Relaxed structures: P42/mnm RuO2(100) on Pm-3m YbHg(110)

4 cells of RuO2(100) on 3 of YbHg(110), with [001] along [1-11]; the film is strained by +1.3% and −0.3% in the plane and −0.9% along its normal. The learned potential PET-MAD placed the film on the substrate, for up to three pairs of terminations. DFT then relaxed up to 6 Å on each side of the interface, with the rest of the substrate held and the rest of the film rigid, and the same atoms of each slab alone.

The interface (15 Hg, 48 O, 24 Ru and 15 Yb atoms), relaxed in r2SCAN+rVV10:
102
Lattice="3.6372 5.1437 0 -7.2743 5.1437 0 0 0 40.32" pbc="T T F"
Yb 0 0.004 7.364
Yb -3.637 5.147 7.364
Yb 0 5.147 7.364
Hg -1.822 2.576 7.565
Hg 1.815 2.576 7.565
Hg -1.822 7.719 7.565
Hg -5.453 5.148 10.041
Hg -1.816 5.148 10.041
Hg 1.821 5.148 10.041
Yb -3.639 2.573 10.18
Yb -0.001 2.573 10.18
Yb -3.639 7.716 10.18
Yb 0 0 12.824
Hg -1.819 2.572 12.824
Hg 1.819 2.572 12.824
Yb -3.637 5.144 12.824
Yb 0 5.144 12.824
Hg -1.819 7.716 12.824
Yb -0.034 2.52 15.346
Yb -3.66 7.777 15.296
Hg -5.45 5.186 15.381
Hg -1.801 5.158 15.475
Yb -0.038 7.722 15.47
Hg 1.739 4.978 15.823
Hg -1.74 2.143 17.808
Hg -3.64 6.162 17.793
Yb -6.826 5.046 18.204
Hg -4.168 3.428 18.587
Yb 1.223 3.267 18.928
O -3.944 8.754 19.614
O 0.731 5.434 19.675
O -5.987 6.308 19.714
O -1.041 3.468 19.788
Yb -1.4 5.855 19.822
Ru -4.097 6.862 20.526
Ru -5.853 4.313 20.679
Ru -1.923 1.756 20.892
Ru 0.217 4.067 21.279
O -2.306 7.567 21.301
O -4.174 5.114 21.43
O -5.271 7.914 21.794
O -3.267 2.604 21.948
O -1.395 5.139 21.875
O -0.575 2.534 22.016
O 1.438 5.34 21.984
O -6.83 5.139 22.141
Ru -3.018 4.338 22.85
Ru -1.163 6.902 22.882
Ru 0.738 1.696 23.105
Ru 2.572 4.306 23.092
O -4.574 3.52 23.767
O -2.744 6.091 23.766
O 0.988 3.468 23.989
O -0.765 0.859 24.06
O -1.843 3.53 24.237
O -5.347 6.03 24.31
O -0.014 6.106 24.256
O -3.549 8.588 24.303
Ru -2.049 1.759 25.172
Ru -5.628 4.284 25.198
Ru -0.244 4.333 25.176
Ru -3.819 6.861 25.199
O -0.442 2.545 26.083
O -4.079 5.117 26.083
O 1.376 5.117 26.083
O -2.261 7.689 26.083
O -3.172 2.551 26.499
O -6.809 5.123 26.499
O -1.353 5.123 26.499
O -4.99 7.695 26.499
Ru 0.708 1.725 27.401
Ru -2.929 4.297 27.401
Ru 2.526 4.297 27.401
Ru -1.111 6.869 27.401
O -0.884 0.923 28.275
O -4.521 3.495 28.275
O 0.935 3.494 28.275
O -2.702 6.066 28.275
O -1.79 3.493 28.747
O -5.427 6.065 28.747
O 0.028 6.065 28.747
O -3.609 8.637 28.747
Ru -2.012 1.721 29.626
Ru -5.649 4.293 29.626
Ru -0.194 4.293 29.626
Ru -3.831 6.865 29.626
O -0.413 2.519 30.498
O -4.05 5.091 30.498
O 1.405 5.091 30.498
O -2.232 7.662 30.498
O -3.116 2.499 31.005
O -6.753 5.071 31.005
O -1.297 5.071 31.005
O -4.935 7.642 31.005
Ru 0.647 1.767 31.858
Ru -2.99 4.339 31.858
Ru 2.466 4.339 31.858
Ru -1.171 6.911 31.858
O -0.717 0.804 32.773
O -4.354 3.376 32.773
O 1.101 3.376 32.773
O -2.536 5.948 32.773

The strained slab of P42/mnm RuO2(100) alone (48 O and 24 Ru atoms), relaxed in r2SCAN+rVV10:
72
Lattice="3.6372 5.1437 0 -7.2743 5.1437 0 0 0 26.88" pbc="T T F"
O -1.641 3.364 6.95
O -5.278 5.936 6.949
O 0.177 5.936 6.95
O -3.46 8.508 6.95
Ru -2.118 1.772 7.888
Ru -5.755 4.344 7.887
Ru -0.3 4.344 7.888
Ru -3.937 6.916 7.887
O -0.422 2.502 8.738
O -4.06 5.073 8.738
O 1.396 5.073 8.738
O -2.241 7.645 8.738
O -3.182 2.525 9.246
O -6.819 5.097 9.246
O -1.363 5.097 9.246
O -5 7.668 9.246
Ru 0.677 1.726 10.113
Ru -2.961 4.297 10.113
Ru 2.495 4.297 10.113
Ru -1.142 6.869 10.113
O -0.933 0.935 10.986
O -4.57 3.507 10.986
O 0.886 3.507 10.986
O -2.751 6.079 10.986
O -1.841 3.507 11.464
O -5.478 6.078 11.463
O -0.022 6.078 11.464
O -3.659 8.65 11.464
Ru -2.067 1.738 12.341
Ru -5.704 4.31 12.341
Ru -0.248 4.31 12.341
Ru -3.885 6.882 12.341
O -0.478 2.542 13.23
O -4.115 5.114 13.23
O 1.341 5.114 13.23
O -2.296 7.686 13.23
O -3.208 2.548 13.646
O -6.845 5.12 13.646
O -1.389 5.12 13.646
O -5.026 7.692 13.646
Ru 0.672 1.722 14.548
Ru -2.965 4.294 14.548
Ru 2.491 4.294 14.548
Ru -1.147 6.866 14.548
O -0.92 0.92 15.422
O -4.557 3.491 15.422
O 0.899 3.491 15.422
O -2.738 6.063 15.422
O -1.826 3.49 15.894
O -5.463 6.062 15.894
O -0.007 6.062 15.894
O -3.645 8.634 15.894
Ru -2.048 1.718 16.773
Ru -5.685 4.29 16.773
Ru -0.229 4.29 16.773
Ru -3.867 6.862 16.773
O -0.449 2.516 17.645
O -4.086 5.088 17.645
O 1.37 5.088 17.645
O -2.267 7.659 17.645
O -3.152 2.496 18.152
O -6.789 5.067 18.152
O -1.333 5.067 18.152
O -4.97 7.639 18.152
Ru 0.611 1.764 19.005
Ru -3.026 4.336 19.005
Ru 2.43 4.336 19.005
Ru -1.207 6.908 19.005
O -0.753 0.801 19.919
O -4.39 3.373 19.919
O 1.065 3.373 19.919
O -2.572 5.945 19.919
